Relaxed crystal structures

Sm2S3 (Pnma), relaxed in r2SCAN:
{"group": "Pnma", "cell": {"a": 7.427, "b": 3.987, "c": 15.479}, "sites": [["Sm", "4c", 0.1428, 0.25, 0.2043], ["Sm", "4c", 0.2654, 0.25, 0.9565], ["S", "4c", 0.0099, 0.25, 0.3916], ["S", "4c", 0.1484, 0.25, 0.7812], ["S", "4c", 0.375, 0.25, 0.5675]]}

SmScS3 (Pnma), relaxed in r2SCAN:
{"group": "Pnma", "cell": {"a": 7.1, "b": 9.543, "c": 6.45}, "sites": [["Sm", "4c", 0.0987, 0.25, 0.9618], ["Sc", "4b", 0, 0, 0.5], ["S", "4c", 0.4586, 0.25, 0.1349], ["S", "8d", 0.3138, 0.0656, 0.6775]]}

Sm3Au3Sb4 (I-43d), relaxed in r2SCAN:
{"group": "I-43d", "cell": {"a": 9.998}, "sites": [["Sm", "12a", 0.375, 0, 0.25], ["Au", "12b", 0.875, 0, 0.25], ["Sb", "16c", 0.086, 0.086, 0.086]]}

Sm2ScAu3Sb4 (I-42d), relaxed in r2SCAN:
{"group": "I-42d", "cell": {"a": 9.83, "c": 10.019}, "sites": [["Sc", "4a", 0, 0, 0], ["Sm", "8d", 0.3727, 0.25, 0.125], ["Au", "4b", 0, 0, 0.5], ["Au", "8d", 0.8809, 0.25, 0.125], ["Sb", "16e", 0.0881, 0.3346, 0.9618]]}

Sm2LuAu3Sb4 (I-42d), relaxed in r2SCAN:
{"group": "I-42d", "cell": {"a": 9.895, "c": 10.014}, "sites": [["Lu", "4a", 0, 0, 0], ["Sm", "8d", 0.3734, 0.25, 0.125], ["Au", "4b", 0, 0, 0.5], ["Au", "8d", 0.879, 0.25, 0.125], ["Sb", "16e", 0.0875, 0.3355, 0.9615]]}

Sm2YAu3Sb4 (I-42d), relaxed in r2SCAN:
{"group": "I-42d", "cell": {"a": 9.952, "c": 10.004}, "sites": [["Y", "4a", 0, 0, 0], ["Sm", "8d", 0.3742, 0.25, 0.125], ["Au", "4b", 0, 0, 0.5], ["Au", "8d", 0.8766, 0.25, 0.125], ["Sb", "16e", 0.0865, 0.3356, 0.9613]]}

Sm2ErAu3Sb4 (I-42d), relaxed in r2SCAN:
{"group": "I-42d", "cell": {"a": 9.918, "c": 10.002}, "sites": [["Er", "4a", 0, 0, 0], ["Sm", "8d", 0.3739, 0.25, 0.125], ["Au", "4b", 0, 0, 0.5], ["Au", "8d", 0.8781, 0.25, 0.125], ["Sb", "16e", 0.0872, 0.3356, 0.9616]]}

Sm2DyAu3Sb4 (I-42d), relaxed in r2SCAN:
{"group": "I-42d", "cell": {"a": 9.94, "c": 9.998}, "sites": [["Dy", "4a", 0, 0, 0], ["Sm", "8d", 0.3743, 0.25, 0.125], ["Au", "4b", 0, 0, 0.5], ["Au", "8d", 0.8771, 0.25, 0.125], ["Sb", "16e", 0.0868, 0.3357, 0.9615]]}

SmAgS2 (I41md), relaxed in r2SCAN:
{"group": "I4_1md", "cell": {"a": 5.521, "c": 12.099}, "sites": [["Sm", "4a", 0, 0, 0], ["Ag", "4a", 0, 0, 0.4597], ["S", "4a", 0, 0, 0.2345], ["S", "4a", 0, 0, 0.7705]]}

Sm2YAu3Sb4 (Cc), relaxed in r2SCAN:
{"group": "Cc", "cell": {"a": 9.952, "b": 14.108, "c": 8.633, "beta": 125.19}, "sites": [["Sm", "4a", 0, 0.125, 0], ["Sm", "4a", 0.1878, 0.1877, 0.6257], ["Y", "4a", 0.0621, 0.4379, 0.8744], ["Au", "4a", 0.001, 0.3781, 0.5023], ["Au", "4a", 0.3156, 0.1865, 0.375], ["Au", "4a", 0.4331, 0.4377, 0.123], ["Sb", "4a", 0.0872, 0.3363, 0.2514], ["Sb", "4a", 0.2486, 0.0002, 0.4214], ["Sb", "4a", 0.3281, 0.2493, 0.0769], ["Sb", "4a", 0.3358, 0.4138, 0.7507]]}

Sm2YAu3Sb4 (R-3m), relaxed in r2SCAN:
{"group": "R-3m", "cell": {"a": 4.461, "c": 46.545}, "sites": [["Y", "3a", 0, 0, 0], ["Sm", "6c", 0, 0, 0.2581], ["Au", "3b", 0, 0, 0.5], ["Au", "6c", 0, 0, 0.1925], ["Sb", "6c", 0, 0, 0.3711], ["Sb", "6c", 0, 0, 0.1184]]}
